Relaxed point defects in W4S8As3 (P-3)

Each is one defect in a periodic cell, named by the atoms that it adds and removes. Nearby atoms may have rearranged, and its site needn't be the most stable one. Unless it was free, the lattice is the bulk crystal's, which may come from another functional.

One W vacancy (As18S48W23, charge -2), relaxed in r2SCAN+rVV10:
89
Lattice="9.4753 5.4706 0 0 10.9411 0 0 0 17.6989" pbc="T T T"
S 3.132 3.631 1.585
S 6.296 3.644 1.594
S 1.572 6.404 1.596
S 4.689 6.362 1.583
S 7.832 6.354 1.613
S 3.21 9.112 1.58
S 6.422 9.068 1.643
S 0.01 9.172 1.594
S 9.472 9.176 1.626
S 1.612 11.844 1.574
S 4.774 11.818 1.582
S 7.905 11.915 1.582
W 1.638 10.074 3.138
W 3.159 12.725 3.135
W 4.702 4.547 3.151
W 1.587 4.565 3.157
W 7.879 4.554 3.157
W 6.293 7.175 3.162
W -0.001 7.348 3.153
W 3.146 7.308 3.154
W 4.786 10.003 3.154
W 8.003 10.124 3.171
W 6.309 12.769 3.154
S 1.538 0.953 4.625
S 3.141 3.62 4.707
S 6.292 3.643 4.717
S 7.809 6.337 4.728
S 1.569 6.401 4.709
S 4.678 6.362 4.724
S 3.195 9.122 4.724
S 6.419 9.07 4.681
S 0.024 9.182 4.703
S 9.469 9.198 4.734
S 4.753 11.82 4.712
S 7.898 11.935 4.733
As 2.092 3.65 8.022
As 2.102 7.295 8.047
As 8.399 7.294 7.999
As 5.25 9.114 8.033
As 2.092 10.933 7.974
As 8.404 10.942 8.027
As 8.395 14.579 8.037
As 5.25 5.465 8.058
As 5.257 12.78 8.059
As 1.044 1.814 9.351
As 4.184 3.653 9.417
As 1.035 5.471 9.388
As 7.367 5.48 9.393
As 4.206 7.305 9.412
As 1.039 9.132 9.377
As 7.366 9.114 9.385
As 4.18 10.946 9.373
As 7.367 12.766 9.418
S 0.004 1.824 13.048
S 1.59 4.554 13.048
S 4.748 4.564 13.049
S 0.009 7.295 13.045
S 3.162 7.294 13.049
S 6.326 7.294 13.044
S 1.591 10.035 13.048
S 4.749 10.026 13.049
S 7.908 10.034 13.048
S 3.166 12.765 13.045
S 6.32 12.765 13.049
S 7.908 15.497 13.048
W 0.009 3.648 14.616
W 3.169 3.645 14.614
W 1.587 6.38 14.615
W 4.747 6.385 14.615
W 7.904 6.38 14.615
W 0.012 9.119 14.614
W 3.167 9.118 14.616
W 6.331 9.116 14.614
W 1.588 11.855 14.616
W 4.745 11.852 14.615
W 7.905 11.855 14.615
W 6.327 14.589 14.615
S 0.006 1.824 16.186
S 1.587 4.556 16.186
S 4.747 4.56 16.184
S 0.009 7.296 16.183
S 3.164 7.294 16.183
S 6.327 7.293 16.186
S 1.589 10.034 16.187
S 4.75 10.027 16.184
S 7.908 10.032 16.187
S 3.165 12.763 16.187
S 6.324 12.765 16.183
S 7.905 15.501 16.185

One W vacancy (As18S48W23, charge -4), loosely relaxed in r2SCAN+rVV10:
89
Lattice="9.4753 5.4706 0 0 10.9411 0 0 0 17.6989" pbc="T T T"
S 1.654 11.819 1.54
S 3.118 3.635 1.579
S 6.287 3.636 1.569
S 0.012 3.682 1.638
S 1.575 6.425 1.575
S 4.71 6.366 1.567
S 7.865 6.365 1.636
S 3.217 9.101 1.563
S 6.402 9.087 1.606
S 0.003 9.193 1.595
S 4.788 11.825 1.564
S 7.916 11.904 1.572
W 4.705 4.546 3.138
W 1.556 4.6 3.144
W 6.295 7.229 3.145
W 3.161 7.307 3.139
W 0.006 7.356 3.143
W 4.791 10.005 3.136
W 1.656 10.057 3.12
W 3.183 12.726 3.114
W 6.319 12.767 3.139
W 7.836 4.568 3.154
W 7.959 10.1 3.157
S 1.585 0.937 4.61
S 3.127 3.62 4.679
S 6.275 3.631 4.718
S 0.004 3.728 4.72
S 7.826 6.334 4.71
S 1.577 6.424 4.704
S 4.697 6.368 4.711
S 3.204 9.117 4.709
S 6.396 9.09 4.684
S 0.026 9.202 4.681
S 4.762 11.823 4.693
S 7.905 11.925 4.717
As 2.085 10.909 7.935
As 2.07 3.651 7.98
As 5.239 5.436 8.024
As 2.095 7.298 8.048
As 8.393 7.305 7.958
As 5.234 9.109 8.015
As 8.396 10.928 8.02
As 5.257 12.771 8.02
As 8.384 14.566 8.02
As 1.047 1.804 9.306
As 4.166 10.955 9.344
As 4.158 3.628 9.386
As 1.032 5.471 9.383
As 7.357 5.487 9.356
As 4.21 7.285 9.395
As 1.012 9.122 9.38
As 7.346 9.102 9.377
As 7.352 12.762 9.406
S 0.008 1.826 13.067
S 1.592 4.557 13.069
S 4.746 4.564 13.071
S 0.011 7.3 13.066
S 3.163 7.296 13.071
S 6.331 7.295 13.06
S 1.594 10.032 13.061
S 4.75 10.029 13.072
S 7.908 10.032 13.07
S 3.167 12.762 13.068
S 6.324 12.763 13.072
S 7.908 15.497 13.068
W 3.166 3.646 14.639
W 0.014 3.652 14.641
W 1.585 6.379 14.638
W 4.757 6.391 14.637
W 7.903 6.383 14.638
W 0.022 9.127 14.638
W 3.164 9.123 14.64
W 6.331 9.11 14.638
W 1.589 11.846 14.641
W 4.747 11.855 14.641
W 7.908 11.856 14.641
W 6.326 14.588 14.639
S 0.007 1.826 16.211
S 1.586 4.56 16.217
S 4.746 4.566 16.211
S 0.012 7.301 16.215
S 3.167 7.295 16.206
S 6.332 7.291 16.218
S 1.595 10.034 16.223
S 4.75 10.03 16.212
S 7.909 10.031 16.215
S 3.164 12.761 16.217
S 6.326 12.765 16.209
S 7.905 15.502 16.213

One W vacancy (As18S48W23, charge -1, atomic moments summing to 0.9 μB), loosely relaxed in r2SCAN+rVV10:
89
Lattice="9.4753 5.4706 0 0 10.9411 0 0 0 17.6989" pbc="T T T"
S 1.646 11.822 1.537
S 3.119 3.629 1.585
S 6.281 3.634 1.583
S 0.006 3.696 1.612
S 1.571 6.421 1.582
S 4.705 6.365 1.582
S 7.846 6.351 1.611
S 3.219 9.105 1.565
S 6.413 9.07 1.628
S 0.002 9.189 1.596
S 4.783 11.813 1.568
S 7.907 11.902 1.58
W 4.7 4.543 3.144
W 1.555 4.587 3.145
W 7.841 4.572 3.15
W 3.151 7.309 3.145
W 0 7.351 3.144
W 4.786 10.002 3.146
W 1.663 10.076 3.125
W 3.169 12.707 3.122
W 6.31 12.762 3.147
W 6.301 7.197 3.165
W 7.988 10.103 3.168
S 1.559 0.936 4.628
S 3.121 3.617 4.686
S 6.275 3.632 4.714
S 7.809 6.33 4.736
S 1.567 6.418 4.704
S 4.684 6.363 4.716
S 3.2 9.118 4.719
S 6.405 9.078 4.691
S 0.016 9.198 4.681
S 9.474 9.193 4.73
S 4.756 11.817 4.709
S 7.901 11.925 4.721
As 2.093 10.927 8.048
As 2.08 3.655 8.09
As 5.249 5.458 8.112
As 2.106 7.305 8.102
As 8.408 7.313 8.072
As 5.241 9.12 8.097
As 8.405 10.932 8.101
As 5.254 12.783 8.109
As 8.385 14.589 8.086
As 1.05 1.811 9.42
As 1.04 5.487 9.45
As 7.366 5.493 9.443
As 1.024 9.128 9.429
As 4.184 10.957 9.435
As 4.178 3.65 9.467
As 4.21 7.298 9.463
As 7.348 9.114 9.455
As 7.364 12.769 9.462
S 0.006 1.823 13.027
S 1.591 4.554 13.027
S 4.751 4.563 13.028
S 0.01 7.294 13.023
S 3.163 7.293 13.028
S 6.327 7.294 13.023
S 1.592 10.034 13.027
S 4.751 10.025 13.026
S 7.91 10.034 13.027
S 3.168 12.764 13.023
S 6.322 12.764 13.028
S 7.909 15.496 13.027
W 0.01 3.646 14.595
W 3.171 3.645 14.592
W 1.588 6.379 14.594
W 4.748 6.384 14.593
W 7.905 6.38 14.594
W 0.013 9.118 14.592
W 3.169 9.117 14.594
W 6.332 9.116 14.592
W 1.589 11.854 14.595
W 4.746 11.851 14.593
W 7.906 11.854 14.593
W 6.328 14.588 14.594
S 0.007 1.823 16.164
S 1.589 4.556 16.163
S 4.748 4.56 16.161
S 0.01 7.295 16.16
S 3.166 7.293 16.16
S 6.327 7.294 16.162
S 1.591 10.031 16.162
S 4.751 10.026 16.16
S 7.908 10.031 16.163
S 3.168 12.764 16.162
S 6.325 12.764 16.16
S 7.907 15.499 16.162

One W vacancy (As18S48W23, charge -3, atomic moments summing to 0.8 μB), loosely relaxed in r2SCAN+rVV10:
89
Lattice="9.4753 5.4706 0 0 10.9411 0 0 0 17.6989" pbc="T T T"
S 1.639 11.828 1.538
S 3.131 3.637 1.566
S 6.287 3.632 1.569
S 0.008 3.683 1.628
S 1.575 6.414 1.574
S 4.703 6.365 1.565
S 7.847 6.354 1.615
S 3.221 9.105 1.556
S 6.416 9.08 1.614
S 0.012 9.194 1.589
S 4.777 11.824 1.568
S 7.913 11.911 1.565
W 4.704 4.546 3.134
W 1.576 4.578 3.138
W 7.839 4.567 3.142
W 6.293 7.206 3.146
W 3.154 7.308 3.133
W 0.003 7.354 3.136
W 4.788 10.002 3.134
W 1.668 10.072 3.115
W 3.167 12.746 3.111
W 6.317 12.763 3.136
W 7.988 10.114 3.152
S 1.564 0.938 4.603
S 3.138 3.624 4.688
S 6.28 3.629 4.709
S 0.005 3.718 4.706
S 7.812 6.332 4.708
S 1.574 6.413 4.693
S 4.686 6.367 4.706
S 3.204 9.118 4.707
S 6.412 9.086 4.673
S 0.031 9.204 4.67
S 4.751 11.823 4.687
S 7.906 11.931 4.715
As 2.074 3.649 8.023
As 8.396 7.304 7.995
As 5.231 9.103 8.032
As 2.082 10.916 7.977
As 8.387 10.919 8.041
As 8.381 14.579 8.037
As 5.238 5.449 8.053
As 2.093 7.296 8.053
As 5.245 12.776 8.054
As 1.039 1.805 9.349
As 4.168 3.643 9.417
As 1.024 5.473 9.395
As 7.356 5.488 9.385
As 4.199 7.29 9.413
As 1.016 9.119 9.389
As 7.336 9.099 9.399
As 4.176 10.943 9.373
As 7.354 12.76 9.415
S 0.009 1.825 13.063
S 1.592 4.557 13.063
S 4.75 4.563 13.063
S 0.012 7.297 13.06
S 3.166 7.296 13.064
S 6.33 7.296 13.059
S 1.593 10.035 13.061
S 4.752 10.029 13.063
S 7.91 10.034 13.063
S 3.169 12.765 13.06
S 6.325 12.765 13.064
S 7.91 15.5 13.062
W 0.013 3.65 14.634
W 3.17 3.647 14.631
W 1.589 6.38 14.632
W 4.752 6.386 14.632
W 7.905 6.383 14.633
W 0.015 9.121 14.631
W 3.168 9.121 14.632
W 6.333 9.117 14.631
W 1.592 11.854 14.634
W 4.747 11.855 14.632
W 7.908 11.855 14.632
W 6.33 14.59 14.632
S 0.01 1.825 16.204
S 1.589 4.558 16.207
S 4.749 4.562 16.203
S 0.012 7.298 16.204
S 3.168 7.295 16.2
S 6.33 7.294 16.207
S 1.593 10.034 16.207
S 4.753 10.029 16.203
S 7.911 10.032 16.207
S 3.168 12.764 16.207
S 6.327 12.766 16.201
S 7.907 15.502 16.206

One W vacancy (As18S48W23, charge +1, atomic moments summing to 0.7 μB), loosely relaxed in r2SCAN+rVV10:
89
Lattice="9.4753 5.4706 0 0 10.9411 0 0 0 17.6989" pbc="T T T"
S 1.694 11.793 1.535
S 3.122 3.611 1.579
S 1.565 6.438 1.593
S 4.731 6.354 1.629
S 3.208 9.092 1.594
S 9.474 9.209 1.569
S 4.804 11.782 1.586
S 7.895 11.887 1.605
S 6.291 14.571 1.632
S 9.462 14.657 1.648
S 6.393 9.041 1.66
S 7.919 6.365 1.751
W 1.518 4.585 3.118
W 3.172 12.673 3.096
W 4.686 4.522 3.174
W 7.828 4.562 3.232
W 6.297 7.204 3.249
W 3.148 7.289 3.17
W 1.651 10.029 3.18
W 4.775 9.983 3.18
W 7.945 10.074 3.185
W 6.301 12.742 3.181
W 9.463 12.801 3.177
S 3.07 3.577 4.665
S 1.557 6.384 4.719
S 6.381 9.08 4.749
S 9.47 9.148 4.698
S 0.012 9.156 4.742
S 1.563 11.816 4.654
S 4.728 11.804 4.733
S 7.893 11.889 4.745
S 4.656 6.329 4.758
S 3.198 9.086 4.751
S 6.24 14.541 4.762
S 7.744 6.28 4.868
As 2.1 3.678 8.198
As 5.26 5.484 8.205
As 2.114 7.32 8.2
As 8.429 7.322 8.191
As 5.25 9.149 8.201
As 2.106 10.96 8.196
As 8.41 10.958 8.206
As 5.27 12.786 8.215
As 8.408 14.614 8.209
As 1.062 1.855 9.539
As 4.203 3.665 9.55
As 1.047 5.507 9.54
As 7.366 5.514 9.542
As 4.222 7.322 9.544
As 1.048 9.138 9.538
As 7.358 9.133 9.54
As 4.205 10.973 9.551
As 7.377 12.79 9.559
S 0.004 1.832 12.948
S 3.169 1.833 12.941
S 1.594 4.561 12.948
S 4.753 4.576 12.948
S 0.011 7.304 12.94
S 3.161 7.302 12.948
S 6.329 7.303 12.94
S 1.595 10.047 12.947
S 4.753 10.031 12.948
S 7.912 10.046 12.947
S 6.319 12.773 12.948
S 7.911 15.502 12.946
W 1.591 0.924 14.51
W 0.013 3.655 14.511
W 3.176 3.655 14.509
W 6.33 3.656 14.51
W 1.589 6.388 14.509
W 4.749 6.395 14.509
W 7.907 6.388 14.509
W 0.017 9.126 14.507
W 3.171 9.126 14.51
W 6.335 9.125 14.507
W 4.747 11.858 14.509
W 7.907 11.866 14.509
S 0.007 1.832 16.079
S 3.17 1.832 16.078
S 1.593 4.565 16.078
S 4.751 4.571 16.077
S 0.011 7.305 16.076
S 3.166 7.302 16.077
S 6.33 7.302 16.077
S 1.592 10.041 16.077
S 4.753 10.034 16.076
S 7.908 10.042 16.077
S 6.325 12.774 16.077
S 7.91 15.507 16.078

One As vacancy (As17S48W24, charge -1), loosely relaxed in r2SCAN+rVV10:
89
Lattice="9.4753 5.4706 0 0 10.9411 0 0 0 17.6989" pbc="T T T"
S 3.158 3.636 1.603
S 1.574 6.368 1.603
S 4.735 6.377 1.602
S 7.895 6.371 1.609
S -0.001 9.108 1.603
S 3.154 9.107 1.6
S 6.319 9.106 1.605
S 9.473 9.103 1.61
S 1.571 11.846 1.609
S 4.732 11.838 1.601
S 7.892 11.843 1.603
S 6.317 14.58 1.602
W 1.577 4.546 3.173
W 4.738 4.553 3.167
W 3.15 7.287 3.17
W 6.315 7.284 3.173
W 9.469 7.282 3.183
W 1.578 10.02 3.171
W 4.734 10.012 3.169
W 7.895 10.021 3.174
W 3.154 12.752 3.17
W 6.309 12.756 3.167
W 9.472 12.756 3.169
W 7.895 15.487 3.174
S 3.169 3.637 4.731
S 1.574 6.369 4.74
S 4.728 6.379 4.735
S 7.889 6.363 4.746
S 0.006 9.106 4.741
S 3.154 9.106 4.744
S 6.321 9.108 4.743
S 9.473 9.109 4.748
S 4.732 11.832 4.729
S 7.888 11.853 4.733
S 6.314 14.578 4.742
S 1.578 11.841 4.75
As 5.182 12.86 8.048
As 2.178 3.635 8.06
As 8.356 10.854 8.073
As 5.348 5.619 8.214
As 8.561 7.315 8.192
As 2.115 7.465 8.194
As 5.118 9.275 8.168
As 8.532 14.687 8.216
As 7.269 9.074 9.338
As 4.25 3.756 9.443
As 0.891 5.105 9.531
As 4.163 7.418 9.536
As 1.06 9.12 9.502
As 7.152 12.552 9.47
As 7.478 5.525 9.559
As 4.786 11.134 9.748
As 0.864 2.472 9.783
S 0 7.274 12.949
S 6.314 7.27 12.949
S 7.898 10.012 12.947
S 3.155 12.742 12.948
S 1.584 4.532 12.959
S 4.741 4.545 12.959
S 3.145 7.271 12.958
S 9.463 7.264 12.958
S 1.579 10.012 12.957
S 4.734 9.998 12.955
S 6.308 12.747 12.957
S 7.899 15.467 12.959
W 3.162 3.623 14.523
W 1.574 6.358 14.526
W 4.734 6.364 14.524
W 7.891 6.354 14.524
W 0.003 9.093 14.525
W 3.155 9.094 14.525
W 6.32 9.094 14.517
W 9.473 9.093 14.518
W 1.577 11.832 14.523
W 4.733 11.827 14.518
W 7.894 11.832 14.518
W 6.317 14.566 14.527
S 1.577 4.531 16.089
S 4.736 4.54 16.092
S 3.153 7.271 16.093
S 6.315 7.274 16.089
S 9.47 7.272 16.089
S 1.579 10.01 16.093
S 4.739 10.005 16.087
S 7.896 10.009 16.085
S 3.158 12.742 16.089
S 6.312 12.739 16.088
S 9.47 12.74 16.091
S 7.896 15.475 16.094

One interstitial W atom (As18S48W25, charge +2), relaxed in r2SCAN+rVV10:
91
Lattice="9.4753 5.4706 0 0 10.9411 0 0 0 17.6989" pbc="T T T"
S 0.271 3.638 1.669
S 3.442 3.622 1.663
S 8.193 6.35 1.668
S 1.868 6.364 1.656
S 5.034 6.367 1.656
S 0.289 9.112 1.661
S 3.451 9.109 1.66
S 6.617 9.102 1.667
S 5.041 11.832 1.692
S 8.186 11.848 1.69
S 1.885 11.852 1.668
S 6.599 14.565 1.69
W 0.292 1.81 3.231
W 1.861 4.543 3.233
W 4.999 4.544 3.237
W 0.307 7.302 3.236
W 3.45 7.28 3.219
W 6.616 7.273 3.233
W 1.872 10.025 3.231
W 5.042 9.993 3.243
W 8.169 10.02 3.257
W 3.465 12.765 3.253
W 6.609 12.75 3.253
W 8.194 15.467 3.251
S 0.279 3.629 4.797
S 3.433 3.643 4.815
S 1.886 6.363 4.788
S 5.031 6.381 4.787
S 8.2 6.354 4.796
S 0.31 9.113 4.814
S 3.438 9.094 4.789
S 6.61 9.083 4.818
S 1.879 11.853 4.793
S 8.226 11.881 4.847
S 6.56 14.583 4.845
S 5.052 11.796 4.856
W 6.642 12.787 6.578
As 1.446 3.697 8.05
As 7.708 7.364 8.04
As 1.399 10.958 8.023
As 4.52 5.532 8.089
As 1.426 7.364 8.084
As 4.598 9.149 8.057
As 7.592 11.008 8.144
As 4.648 12.93 8.133
As 7.767 14.482 8.079
As 6.676 5.487 9.331
As 3.522 11.003 9.347
As 0.368 1.867 9.38
As 0.326 5.527 9.371
As 3.495 3.774 9.503
As 3.529 7.377 9.465
As 6.626 9.106 9.495
As 0.417 9.159 9.459
As 6.687 12.816 9.579
S 0.059 1.822 12.941
S 1.643 4.559 12.928
S 4.803 4.561 12.93
S 0.063 7.293 12.93
S 3.217 7.291 12.947
S 6.378 7.293 12.929
S 1.645 10.029 12.93
S 4.8 10.026 12.929
S 7.962 10.03 12.93
S 3.22 12.764 12.929
S 6.377 12.763 12.944
S 7.96 15.498 12.93
W 0.065 3.646 14.498
W 3.225 3.646 14.495
W 1.642 6.38 14.502
W 4.802 6.381 14.501
W 7.959 6.38 14.499
W 0.066 9.116 14.496
W 3.223 9.117 14.501
W 6.383 9.116 14.495
W 4.799 11.849 14.499
W 1.643 11.852 14.498
W 7.962 11.852 14.5
W 6.381 14.589 14.5
S 0.064 1.823 16.067
S 1.645 4.555 16.065
S 4.801 4.558 16.066
S 0.064 7.295 16.067
S 3.222 7.293 16.071
S 6.381 7.295 16.066
S 1.643 10.03 16.066
S 4.804 10.028 16.065
S 7.961 10.028 16.065
S 3.222 12.765 16.064
S 6.379 12.763 16.067
S 7.962 15.499 16.065

One interstitial W atom (As18S48W25, charge -2), loosely relaxed in r2SCAN+rVV10:
91
Lattice="9.4753 5.4706 0 0 10.9411 0 0 0 17.6989" pbc="T T T"
S 1.521 0.914 1.596
S 3.104 3.642 1.588
S 6.261 3.641 1.617
S 1.511 6.371 1.592
S 4.683 6.372 1.586
S 7.849 6.381 1.579
S 3.103 9.115 1.578
S 6.275 9.11 1.597
S 9.42 9.117 1.599
S 7.843 11.843 1.589
S 4.683 11.853 1.586
S 9.423 14.582 1.589
W 3.093 7.293 3.141
W 4.679 10.019 3.144
W 3.108 1.834 3.159
W 1.531 4.546 3.164
W 4.674 4.543 3.167
W 7.843 4.571 3.152
W 6.273 7.272 3.153
W 9.41 7.294 3.161
W 1.528 10.022 3.153
W 7.846 10.035 3.171
W 6.278 12.753 3.164
W 9.401 12.758 3.161
S 1.523 0.91 4.722
S 3.118 3.639 4.745
S 1.519 6.376 4.723
S 4.659 6.377 4.692
S 7.845 6.363 4.734
S 3.107 9.109 4.721
S 6.26 9.102 4.723
S 9.424 9.111 4.737
S 4.689 11.837 4.699
S 7.832 11.858 4.748
S 9.416 14.597 4.715
S 6.26 3.65 4.882
W 6.16 3.759 7.193
As 5.697 6.143 7.355
As 5.123 12.502 7.654
As 8.51 14.579 7.826
As 8.491 7.351 8.13
As 2.137 3.81 8.205
As 2.243 7.401 8.224
As 8.544 10.901 8.18
As 2.182 11.047 8.29
As 5.196 9.168 8.467
As 7.361 5.397 9.231
As 7.15 12.835 9.172
As 4.488 3.328 9.251
As 4.444 6.983 9.354
As 1.099 1.979 9.556
As 1.128 5.628 9.585
As 7.464 9.099 9.58
As 1.666 9.182 9.837
As 3.783 10.494 10.037
S 0.013 1.821 13.004
S 1.602 4.549 12.997
S 4.756 4.558 12.982
S 0.016 7.296 12.993
S 3.176 7.296 12.986
S 6.337 7.296 12.992
S 1.601 10.045 13.015
S 4.775 10.014 13.019
S 7.919 10.036 13.006
S 3.18 12.763 12.992
S 6.333 12.759 12.991
S 7.919 15.498 12.992
W 0.021 3.646 14.568
W 3.183 3.643 14.563
W 1.6 6.38 14.558
W 4.756 6.382 14.558
W 7.91 6.379 14.568
W 0.02 9.118 14.567
W 3.18 9.115 14.567
W 6.349 9.111 14.578
W 1.603 11.862 14.574
W 4.758 11.851 14.567
W 7.914 11.854 14.57
W 6.335 14.586 14.555
S 0.015 1.823 16.138
S 1.603 4.559 16.131
S 4.76 4.559 16.127
S 0.023 7.293 16.13
S 3.176 7.29 16.129
S 6.332 7.286 16.137
S 1.599 10.031 16.137
S 4.759 10.026 16.139
S 7.923 10.032 16.142
S 3.183 12.767 16.139
S 6.333 12.769 16.133
S 7.911 15.495 16.13

One interstitial W atom (As18S48W25, charge -4), loosely relaxed in r2SCAN+rVV10:
91
Lattice="9.4753 5.4706 0 0 10.9411 0 0 0 17.6989" pbc="T T T"
S 3.335 3.606 1.639
S 4.933 6.342 1.648
S 8.083 6.332 1.647
S 0.192 9.085 1.65
S 3.345 9.089 1.649
S 0.168 3.623 1.659
S 1.759 6.346 1.652
S 6.512 9.08 1.655
S 1.783 11.828 1.652
S 4.964 11.821 1.693
S 8.066 11.827 1.677
S 6.502 14.526 1.673
W 0.185 1.784 3.21
W 1.765 4.526 3.217
W 4.905 4.499 3.221
W 0.178 7.265 3.228
W 3.344 7.265 3.211
W 6.517 7.252 3.223
W 1.776 10.005 3.223
W 4.936 9.969 3.236
W 8.054 10.007 3.244
W 3.372 12.76 3.227
W 8.077 15.452 3.228
W 6.533 12.743 3.262
S 0.183 3.605 4.785
S 3.342 3.625 4.812
S 1.772 6.341 4.783
S 8.093 6.331 4.789
S 4.922 6.35 4.77
S 0.193 9.086 4.799
S 3.332 9.075 4.8
S 6.506 9.067 4.816
S 1.776 11.835 4.774
S 4.954 11.787 4.892
S 8.11 11.813 4.902
S 6.466 14.613 4.937
W 6.478 12.801 6.433
As 4.158 12.917 7.528
As 7.956 14.677 7.852
As 4.768 5.643 8.111
As 7.931 7.462 8.137
As 4.866 9.281 8.094
As 1.627 11.047 8.128
As 8.011 11.016 8.051
As 1.615 3.924 8.2
As 1.679 7.442 8.217
As 6.742 12.874 9.007
As 3.822 3.704 9.327
As 0.604 1.995 9.436
As 6.926 5.56 9.369
As 0.473 9.25 9.441
As 3.767 11.116 9.363
As 3.799 7.484 9.508
As 6.895 9.251 9.503
As 0.689 5.703 9.641
S 1.661 4.526 12.928
S 3.217 12.741 12.947
S 6.402 12.736 12.936
S 7.965 15.46 12.946
S 0.062 1.798 12.969
S 4.81 4.536 12.954
S 3.213 7.247 12.955
S 0.073 7.273 12.96
S 6.396 7.263 12.957
S 1.656 10.007 12.957
S 4.805 10.005 12.961
S 7.973 10.005 12.963
W 0.098 3.637 14.533
W 3.218 3.618 14.526
W 1.652 6.327 14.531
W 7.963 6.328 14.534
W 4.806 6.362 14.526
W 0.069 9.104 14.533
W 3.22 9.067 14.527
W 6.394 9.083 14.527
W 1.649 11.828 14.53
W 7.969 11.827 14.529
W 4.82 11.853 14.52
W 6.397 14.541 14.526
S 0.07 1.8 16.107
S 1.664 4.525 16.125
S 4.808 4.534 16.094
S 0.071 7.27 16.103
S 3.224 7.252 16.108
S 6.391 7.265 16.095
S 1.659 10.006 16.098
S 4.807 10.01 16.084
S 7.968 10.002 16.097
S 3.226 12.741 16.101
S 6.398 12.734 16.112
S 7.961 15.456 16.116

One interstitial W atom (As18S48W25, charge +1, atomic moments summing to 0.7 μB), relaxed in r2SCAN+rVV10:
91
Lattice="9.4753 5.4706 0 0 10.9411 0 0 0 17.6989" pbc="T T T"
S 0.258 3.644 1.692
S 3.429 3.63 1.684
S 1.855 6.368 1.68
S 5.021 6.374 1.682
S 8.177 6.357 1.691
S 0.275 9.117 1.682
S 3.435 9.114 1.684
S 6.602 9.106 1.69
S 5.027 11.839 1.712
S 1.868 11.855 1.691
S 8.169 11.853 1.711
S 6.584 14.57 1.71
W 3.436 7.285 3.243
W 0.276 1.816 3.253
W 1.848 4.546 3.256
W 4.988 4.548 3.259
W 0.292 7.306 3.255
W 6.602 7.278 3.258
W 1.856 10.029 3.254
W 5.027 10.002 3.264
W 8.153 10.025 3.277
W 3.453 12.773 3.271
W 6.592 12.758 3.272
W 8.178 15.469 3.271
S 0.264 3.634 4.821
S 3.423 3.646 4.838
S 1.868 6.365 4.809
S 5.016 6.385 4.812
S 8.186 6.356 4.819
S 0.291 9.115 4.835
S 3.422 9.102 4.811
S 6.594 9.093 4.839
S 1.866 11.86 4.813
S 5.032 11.807 4.883
S 8.204 11.884 4.863
S 6.549 14.59 4.882
W 6.609 12.772 6.553
As 7.688 10.824 7.905
As 4.595 9.154 8.026
As 1.385 10.952 8.013
As 7.755 14.521 8.031
As 1.449 3.712 8.075
As 4.511 5.502 8.097
As 1.399 7.362 8.051
As 7.682 7.353 8.059
As 4.606 12.916 8.12
As 6.66 5.46 9.346
As 3.512 10.995 9.324
As 0.36 1.863 9.368
As 0.317 5.551 9.365
As 3.504 7.382 9.416
As 0.384 9.153 9.426
As 6.743 12.697 9.379
As 3.497 3.751 9.521
As 6.61 9.126 9.463
S 0.078 1.826 12.938
S 1.661 4.562 12.925
S 4.822 4.565 12.927
S 0.082 7.298 12.926
S 3.237 7.295 12.942
S 6.398 7.296 12.926
S 1.663 10.034 12.926
S 4.819 10.03 12.924
S 7.98 10.033 12.925
S 3.238 12.768 12.925
S 6.396 12.769 12.933
S 7.979 15.502 12.927
W 0.083 3.65 14.496
W 3.243 3.65 14.492
W 1.66 6.384 14.498
W 4.821 6.386 14.498
W 7.978 6.384 14.498
W 0.084 9.12 14.494
W 3.241 9.121 14.497
W 6.401 9.12 14.491
W 1.662 11.856 14.496
W 4.818 11.854 14.493
W 7.98 11.856 14.494
W 6.4 14.592 14.495
S 0.082 1.827 16.065
S 1.663 4.56 16.062
S 4.82 4.561 16.063
S 0.081 7.297 16.063
S 3.24 7.298 16.066
S 6.4 7.299 16.063
S 1.662 10.033 16.063
S 4.822 10.032 16.061
S 7.978 10.033 16.061
S 3.242 12.769 16.061
S 6.398 12.767 16.06
S 7.98 15.501 16.063
